Relaxed structures: I41md TaAs(001) on P-3m1 Er2O2Se(01-11)

10 cells of TaAs(001) on 4 of Er2O2Se(01-11), with [2-10] along [2-1-10]; the film is strained by −2.0% and −2.9% in the plane and +2.4% along its normal. The learned potential PET-MAD placed the film on the substrate, for up to three pairs of terminations. DFT then relaxed up to 6 Å on each side of the interface, with the rest of the substrate held and the rest of the film rigid, and the same atoms of each slab alone.

The interface (40 As, 56 Er, 56 O, 28 Se and 40 Ta atoms), relaxed in r2SCAN+rVV10:
220
Lattice="-7.5344 0 0 0 -14.9253 0 0 0 44.8" pbc="T T F"
O -5.651 -10.505 6.813
O -1.884 -10.505 6.813
O -3.768 -3.043 6.813
O -0.001 -3.043 6.813
Se -5.65 -13.836 7.293
Se -1.883 -13.836 7.293
Se -7.534 -6.374 7.293
Se -3.766 -6.374 7.293
Er -3.768 -11.497 7.423
Er -0.001 -11.497 7.423
Er -5.652 -4.034 7.423
Er -1.885 -4.034 7.423
Er -5.653 -8.559 7.792
Er -1.885 -8.559 7.792
Er -3.769 -1.096 7.792
Er -0.002 -1.096 7.792
O -3.768 -9.512 8.539
O -0.001 -9.512 8.539
O -5.652 -2.05 8.539
O -1.884 -2.05 8.539
O -7.533 -12.041 9.623
O -3.766 -12.041 9.623
O -5.649 -4.579 9.623
O -1.882 -4.579 9.623
Er -5.651 -13.03 10.372
Er -1.884 -13.03 10.372
Er -3.767 -5.567 10.372
Er 0 -5.567 10.372
Se -5.65 -7.776 10.567
Se -1.883 -7.776 10.567
Se -3.767 -0.313 10.567
Se 0 -0.313 10.567
Er -7.533 -10.024 10.7
Er -3.766 -10.024 10.7
Er -5.649 -2.562 10.7
Er -1.882 -2.562 10.7
O -5.649 -11.022 11.414
O -1.882 -11.022 11.414
O -7.533 -3.559 11.414
O -3.766 -3.559 11.414
O -5.651 -13.471 12.673
O -1.884 -13.471 12.673
O -3.767 -6.008 12.673
O 0 -6.008 12.673
Er -3.767 -14.447 13.408
Er 0 -14.447 13.408
Er -5.651 -6.985 13.408
Er -1.884 -6.985 13.408
Se -3.767 -9.22 13.53
Se 0 -9.22 13.53
Se -5.651 -1.758 13.53
Se -1.884 -1.758 13.53
Er -5.651 -11.456 13.652
Er -1.884 -11.456 13.652
Er -3.767 -3.993 13.652
Er 0 -3.993 13.652
O -3.767 -12.432 14.387
O 0 -12.432 14.387
O -5.651 -4.97 14.387
O -1.884 -4.97 14.387
O -3.767 -14.897 15.607
O 0 -14.897 15.607
O -5.651 -7.435 15.607
O -1.884 -7.435 15.607
Er -3.767 -8.411 16.342
Er 0 -8.411 16.342
Er -5.651 -0.948 16.342
Er -1.884 -0.948 16.342
Se -5.651 -10.646 16.464
Se -1.884 -10.646 16.464
Se -3.767 -3.184 16.464
Se 0 -3.184 16.464
Er -3.767 -12.882 16.587
Er 0 -12.882 16.587
Er -5.651 -5.419 16.587
Er -1.884 -5.419 16.587
O -5.651 -13.858 17.321
O -1.884 -13.858 17.321
O -3.767 -6.396 17.321
O 0 -6.396 17.321
O -3.767 -8.861 18.541
O 0 -8.861 18.541
O -5.651 -1.398 18.541
O -1.884 -1.398 18.541
Er -5.651 -9.837 19.276
Er -1.884 -9.837 19.276
Er -3.767 -2.374 19.276
Er 0 -2.374 19.276
Se -3.767 -12.073 19.398
Se 0 -12.073 19.398
Se -5.651 -4.61 19.398
Se -1.884 -4.61 19.398
Er -5.651 -14.308 19.521
Er -1.884 -14.308 19.521
Er -3.767 -6.846 19.521
Er 0 -6.846 19.521
O -5.651 -7.822 20.256
O -1.884 -7.822 20.256
O -3.767 -0.359 20.256
O 0 -0.359 20.256
O -3.793 -2.841 21.442
O -0.014 -2.844 21.425
O -5.639 -10.278 21.484
O -1.851 -10.279 21.48
Er -7.499 -11.273 22.227
Er -3.741 -11.271 22.195
Er -5.687 -3.784 22.208
Er -1.885 -3.779 22.173
Se -5.599 -13.517 22.379
Se -1.895 -13.491 22.404
Er -1.851 -8.269 22.44
Se -3.771 -6.061 22.407
Se -0.001 -6.105 22.362
Er -0.014 -0.772 22.387
Er -5.647 -8.268 22.454
Er -3.8 -0.914 22.497
O -5.757 -1.726 23.077
O -1.84 -1.71 23.052
O -7.519 -9.232 23.237
O -3.741 -9.214 23.171
O -5.904 -4.289 24.344
O -1.732 -4.221 24.291
O -7.346 -11.729 24.388
O -3.72 -11.745 24.383
O -3.843 -2.797 24.579
Er -3.811 -4.899 25.027
Er -5.552 -12.754 25.182
Er -1.774 -12.63 25.178
Er -0.094 -5.239 25.209
Er -1.922 -2.233 25.22
Er -3.682 -9.769 25.305
Er -5.801 -2.277 25.282
Se -0.018 -0.045 25.3
Er -7.326 -9.768 25.403
Se -5.597 -7.561 25.679
Se -1.946 -7.287 25.733
Se -3.733 -14.88 25.878
O -1.746 -10.526 25.872
O -5.487 -10.665 26.366
O -0.044 -3.35 26.4
Ta -0.041 -7.399 27.789
Ta -7.497 -14.653 27.86
Ta -1.679 -10.516 27.917
Ta -4.749 -8.951 28.028
Ta -2.941 -5.888 27.97
Ta -6.068 -4.288 27.951
Ta -4.439 -1.448 28.041
Ta -3.083 -13.385 28.06
Ta -6.093 -11.891 28.067
Ta -1.461 -3.085 28.069
As -7.011 -9.632 28.907
As -2.364 -8.223 28.866
As -5.306 -6.591 28.856
As -3.79 -3.702 28.938
As -6.778 -2.034 28.91
As -2.142 -0.722 28.871
As -5.304 -14.136 28.989
As -0.836 -12.61 29.02
As -3.851 -11.15 29.003
As -0.685 -5.276 28.958
Ta -1.563 -14.136 30.932
Ta -0.04 -11.126 30.94
Ta -3.059 -9.637 30.912
Ta -6.076 -8.151 30.853
Ta -1.568 -6.684 30.896
Ta -4.57 -5.174 30.902
Ta -0.03 -3.665 30.883
Ta -3.031 -2.177 30.896
Ta -6.058 -0.691 30.942
Ta -4.569 -12.641 30.965
As -3.801 -14.884 31.948
As -5.321 -10.376 31.942
As -0.794 -8.891 31.936
As -3.825 -7.41 31.931
As -6.828 -5.924 31.926
As -2.292 -4.428 31.926
As -5.307 -2.934 31.933
As -0.79 -1.443 31.944
As -6.834 -13.379 31.953
As -2.303 -11.879 31.952
Ta -5.316 -14.125 33.905
Ta -0.796 -12.632 33.905
Ta -3.809 -11.14 33.905
Ta -6.823 -9.647 33.905
Ta -2.303 -8.155 33.905
Ta -5.316 -6.662 33.905
Ta -0.796 -5.17 33.905
Ta -3.809 -3.677 33.905
Ta -6.823 -2.185 33.905
Ta -2.303 -0.692 33.905
As -0.043 -14.871 34.93
As -3.056 -13.379 34.93
As -6.07 -11.886 34.93
As -1.55 -10.394 34.93
As -4.563 -8.901 34.93
As -0.043 -7.408 34.93
As -3.056 -5.916 34.93
As -6.07 -4.423 34.93
As -1.55 -2.931 34.93
As -4.563 -1.438 34.93
Ta -3.811 -14.871 36.949
Ta -6.825 -13.378 36.949
Ta -2.304 -11.885 36.949
Ta -5.318 -10.393 36.949
Ta -0.797 -8.9 36.949
Ta -3.811 -7.408 36.949
Ta -6.825 -5.915 36.949
Ta -2.304 -4.423 36.949
Ta -5.318 -2.93 36.949
Ta -0.797 -1.438 36.949
As -1.553 -14.124 37.939
As -4.567 -12.632 37.939
As -0.046 -11.139 37.939
As -3.06 -9.647 37.939
As -6.074 -8.154 37.939
As -1.553 -6.662 37.939
As -4.567 -5.169 37.939
As -0.046 -3.677 37.939
As -3.06 -2.184 37.939
As -6.074 -0.692 37.939

The strained slab of I41md TaAs(001) alone (40 As and 40 Ta atoms), relaxed in r2SCAN+rVV10:
80
Lattice="-7.5344 0 0 0 -14.9253 0 0 0 23.04" pbc="T T F"
Ta -2.842 -13.593 6.467
Ta -6.237 -11.959 6.462
Ta -1.324 -10.597 6.466
Ta -4.71 -8.927 6.462
Ta -7.378 -7.655 6.466
Ta -3.234 -6.005 6.462
Ta -5.841 -4.611 6.466
Ta -1.696 -2.967 6.463
Ta -4.357 -1.678 6.466
Ta -0.208 -0.006 6.461
As -5.288 -14.272 7.136
As -3.785 -11.268 7.12
As -0.769 -5.309 7.102
As -2.275 -8.297 7.178
As -6.798 -2.314 7.167
As -0.773 -12.768 7.572
As -6.773 -9.795 7.573
As -5.317 -6.787 7.573
As -3.757 -3.828 7.57
As -2.286 -0.825 7.573
Ta -4.535 -12.77 9.209
Ta -3.029 -9.787 9.223
Ta -1.52 -6.798 9.217
Ta -0.016 -3.817 9.213
Ta -6.041 -0.829 9.225
Ta -1.522 -14.262 9.468
Ta -0.014 -11.278 9.467
Ta -6.042 -8.293 9.467
Ta -4.535 -5.307 9.467
Ta -3.028 -2.323 9.467
As -6.748 -13.54 10.376
As -2.322 -12 10.377
As -5.243 -10.558 10.377
As -0.813 -9.014 10.378
As -3.736 -7.57 10.377
As -6.842 -6.028 10.377
As -2.228 -4.587 10.377
As -5.334 -3.046 10.377
As -0.723 -1.602 10.377
As -3.827 -0.057 10.377
Ta -5.288 -14.262 12.346
Ta -0.767 -12.769 12.346
Ta -3.781 -11.277 12.346
Ta -6.795 -9.784 12.346
Ta -2.274 -8.292 12.346
Ta -5.288 -6.799 12.346
Ta -0.767 -5.307 12.346
Ta -3.781 -3.814 12.346
Ta -6.795 -2.322 12.346
Ta -2.274 -0.829 12.346
As -3.028 -13.516 13.372
As -6.042 -12.023 13.372
As -1.521 -10.531 13.372
As -4.535 -9.038 13.372
As -0.014 -7.546 13.372
As -3.028 -6.053 13.372
As -6.042 -4.561 13.372
As -1.521 -3.068 13.372
As -4.535 -1.576 13.372
As -0.014 -0.083 13.372
Ta -6.797 -13.515 15.39
Ta -2.276 -12.023 15.39
Ta -5.29 -10.53 15.39
Ta -0.769 -9.038 15.39
Ta -3.783 -7.545 15.39
Ta -6.797 -6.053 15.39
Ta -2.276 -4.56 15.39
Ta -5.29 -3.067 15.39
Ta -0.769 -1.575 15.39
Ta -3.783 -0.082 15.39
As -1.525 -14.261 16.381
As -4.539 -12.769 16.381
As -0.018 -11.277 16.381
As -3.032 -9.784 16.381
As -6.045 -8.291 16.381
As -1.525 -6.799 16.381
As -4.539 -5.306 16.381
As -0.018 -3.814 16.381
As -3.032 -2.321 16.381
As -6.045 -0.829 16.381
